Relaxed structures: R-3 MgTiO3(0001) on P42/mnm GeO2(101)

2 cells of MgTiO3(0001) on 2 of GeO2(101), with [1-210] along [10-1]; the film is strained by +4.2% and +0.7% in the plane and −1.3% along its normal. The learned potential PET-MAD placed the film on the substrate, for up to three pairs of terminations. DFT then relaxed up to 6 Å on each side of the interface, with the rest of the substrate held and the rest of the film rigid, and the same atoms of each slab alone.

The interface (32 Ge, 16 Mg, 112 O and 16 Ti atoms), relaxed in r2SCAN+rVV10:
176
Lattice="0 5.2558 0 -8.7991 0 0 0 0 50.4" pbc="T T F"
O -8.069 1.678 6.663
O -3.669 1.678 6.663
O -7.333 4.305 6.665
O -2.934 4.305 6.665
Ge -8.42 0.202 7.536
Ge -4.02 0.202 7.536
Ge -6.985 2.829 7.536
Ge -2.585 2.829 7.536
O -5.823 1.628 8.219
O -1.423 1.628 8.219
O -5.18 4.257 8.225
O -0.781 4.257 8.225
O -7.878 0.387 9.261
O -3.478 0.387 9.261
O -7.521 3.014 9.261
O -3.121 3.014 9.261
Ge -6.556 1.548 9.948
Ge -2.156 1.548 9.948
Ge -4.444 4.176 9.95
Ge -0.044 4.176 9.95
O -5.72 0.058 10.698
O -1.32 0.058 10.698
O -5.28 2.686 10.699
O -0.88 2.686 10.699
O -7.451 1.473 11.619
O -3.052 1.473 11.619
O -7.947 4.1 11.618
O -3.547 4.1 11.618
Ge -4.4 2.609 12.359
Ge 0 2.609 12.359
Ge -6.599 5.237 12.359
Ge -2.2 5.237 12.359
O -5.255 1.106 13.094
O -0.856 1.106 13.094
O -5.744 3.734 13.094
O -1.344 3.734 13.094
O -7.943 2.539 14.031
O -3.544 2.539 14.031
O -7.455 5.167 14.031
O -3.055 5.167 14.031
Ge -4.4 1.036 14.766
Ge 0 1.036 14.766
Ge -6.599 3.664 14.766
Ge -2.2 3.664 14.766
O -5.744 2.161 15.501
O -1.344 2.161 15.501
O -5.255 4.789 15.501
O -0.856 4.789 15.501
O -7.943 0.966 16.438
O -3.544 0.966 16.438
O -7.455 3.594 16.438
O -3.055 3.594 16.438
Ge -6.599 2.091 17.173
Ge -2.2 2.091 17.173
Ge -4.4 4.719 17.173
Ge 0 4.719 17.173
O -5.744 0.588 17.908
O -1.344 0.588 17.908
O -5.255 3.216 17.908
O -0.856 3.216 17.908
O -7.455 2.021 18.844
O -3.055 2.021 18.844
O -7.943 4.649 18.844
O -3.544 4.649 18.844
Ge -6.599 0.518 19.58
Ge -2.2 0.518 19.58
Ge -4.4 3.146 19.58
Ge 0 3.146 19.58
O -5.242 1.641 20.311
O -0.838 1.641 20.316
O -5.761 4.268 20.316
O -1.361 4.266 20.308
O -7.452 0.462 21.256
O -3.057 0.456 21.254
O -7.942 3.09 21.256
O -3.545 3.084 21.255
Ge -8.758 1.584 22.001
Ge -4.376 1.579 21.986
Ge -6.637 4.212 22.001
Ge -2.224 4.205 21.985
O -5.265 0.073 22.667
O -0.849 0.061 22.658
O -5.744 2.696 22.665
O -1.334 2.697 22.663
O -7.925 1.493 23.727
O -3.558 1.483 23.713
O -7.465 4.121 23.734
O -3.041 4.11 23.709
Ge -2.044 2.553 24.342
Ge -4.549 5.189 24.343
Ge -6.399 2.612 24.371
Ge -0.196 5.232 24.36
O -1.363 1.123 25.12
O -5.219 3.755 25.126
O -0.867 3.75 25.149
O -5.735 1.125 25.152
Mg -5.62 0.858 27.158
Mg -1.051 3.499 27.152
O -2.724 2.519 27.37
O -3.944 5.17 27.403
O -8.259 2.478 27.495
O -7.198 5.048 27.487
O -1.19 0.118 27.586
O -5.606 2.74 27.587
Ti -4.063 3.481 28.236
Ti -8.47 0.838 28.344
Ti -2.618 0.83 28.752
Ti -7.019 3.456 28.822
O -3.978 1.867 29.601
O -2.788 4.385 29.616
O -1.119 1.595 29.659
O -7.175 1.725 29.687
O -5.493 4.231 29.651
O -8.402 4.46 29.674
Mg -5.534 0.852 30.558
Mg -1.164 3.475 30.563
Mg -4.113 3.499 31.137
Mg -8.505 0.869 31.184
O -4.168 0.165 32.022
O -5.669 2.444 32.038
O -2.474 2.592 32.041
O -8.567 2.793 32.022
O -1.27 5.072 32.038
O -6.873 5.22 32.041
Ti -2.619 0.864 32.821
Ti -7.019 3.492 32.821
Ti -5.585 0.853 33.44
Ti -1.185 3.481 33.44
O -4.037 1.549 34.24
O -1.334 1.75 34.217
O -6.934 1.899 34.224
O -8.437 4.177 34.24
O -5.734 4.378 34.217
O -2.534 4.526 34.224
Mg -8.495 0.849 35.084
Mg -4.096 3.477 35.084
Mg -2.646 0.867 35.72
Mg -7.045 3.495 35.72
O -7.101 0.165 36.565
O -8.602 2.444 36.581
O -5.407 2.592 36.584
O -2.701 2.793 36.565
O -4.203 5.072 36.581
O -1.007 5.22 36.584
Ti -5.552 0.864 37.364
Ti -1.153 3.492 37.364
Ti -8.518 0.853 37.983
Ti -4.118 3.481 37.983
O -6.97 1.549 38.783
O -4.267 1.75 38.76
O -1.068 1.899 38.767
O -2.571 4.177 38.783
O -8.667 4.378 38.76
O -5.467 4.526 38.767
Mg -2.629 0.845 39.659
Mg -7.029 3.473 39.659
Mg -5.586 0.863 40.226
Mg -1.186 3.491 40.226
O -1.241 0.12 41.143
O -5.641 2.748 41.143
O -2.714 2.496 41.182
O -8.388 2.591 41.166
O -7.114 5.124 41.182
O -3.988 5.218 41.166
Ti -8.511 0.855 42.009
Ti -4.112 3.483 42.009
Ti -2.667 0.835 42.533
Ti -7.066 3.463 42.533
O -1.143 1.524 43.317
O -7.225 1.788 43.313
O -4.006 1.843 43.302
O -5.542 4.152 43.317
O -2.826 4.416 43.313
O -8.406 4.471 43.302
Mg -5.601 0.801 43.515
Mg -1.202 3.429 43.515

The strained slab of R-3 MgTiO3(0001) alone (16 Mg, 48 O and 16 Ti atoms), relaxed in r2SCAN+rVV10:
80
Lattice="0 5.2558 0 -8.7991 0 0 0 0 30.24" pbc="T T F"
Mg -5.528 0.868 7.028
Mg -1.129 3.496 7.028
O -1.181 0.142 7.203
O -8.307 2.512 7.208
O -2.721 2.458 7.217
O -5.581 2.769 7.203
O -7.12 5.086 7.217
O -3.908 5.14 7.208
Ti -8.461 0.837 7.992
Ti -4.061 3.465 7.992
Ti -2.616 0.818 8.495
Ti -7.016 3.446 8.495
O -4.011 1.804 9.338
O -8.411 4.432 9.338
O -1.085 1.548 9.378
O -7.137 1.708 9.351
O -5.484 4.176 9.378
O -2.738 4.336 9.351
Mg -5.541 0.806 10.293
Mg -1.142 3.434 10.293
Mg -8.499 0.824 10.866
Mg -4.1 3.452 10.866
O -4.158 0.119 11.741
O -8.557 2.747 11.741
O -5.66 2.398 11.756
O -2.464 2.546 11.76
O -1.26 5.026 11.756
O -6.863 5.174 11.76
Ti -2.609 0.818 12.539
Ti -7.009 3.446 12.539
Ti -5.575 0.807 13.159
Ti -1.175 3.435 13.159
O -1.324 1.704 13.935
O -6.924 1.852 13.942
O -5.723 4.332 13.935
O -2.524 4.48 13.942
O -4.027 1.503 13.959
O -8.427 4.131 13.959
Mg -8.485 0.802 14.803
Mg -4.085 3.43 14.803
Mg -2.636 0.821 15.439
Mg -7.035 3.449 15.439
O -7.091 0.119 16.284
O -8.592 2.398 16.299
O -5.397 2.546 16.303
O -2.691 2.747 16.284
O -4.193 5.026 16.299
O -0.997 5.174 16.303
Ti -5.542 0.818 17.082
Ti -1.142 3.446 17.082
Ti -8.508 0.807 17.702
Ti -4.108 3.435 17.702
O -6.96 1.503 18.502
O -4.257 1.704 18.478
O -1.058 1.852 18.485
O -2.561 4.131 18.502
O -8.657 4.332 18.478
O -5.457 4.48 18.485
Mg -2.619 0.798 19.378
Mg -7.019 3.426 19.378
Mg -5.576 0.817 19.945
Mg -1.176 3.445 19.945
O -1.231 0.073 20.861
O -2.704 2.45 20.9
O -8.378 2.544 20.885
O -5.631 2.701 20.861
O -7.104 5.077 20.9
O -3.978 5.172 20.885
Ti -8.501 0.809 21.728
Ti -4.102 3.437 21.728
Ti -2.657 0.789 22.252
Ti -7.056 3.417 22.252
O -1.133 1.478 23.036
O -7.215 1.742 23.032
O -3.996 1.796 23.02
O -5.532 4.105 23.036
O -8.396 4.424 23.02
O -2.816 4.37 23.032
Mg -5.591 0.755 23.233
Mg -1.192 3.383 23.233
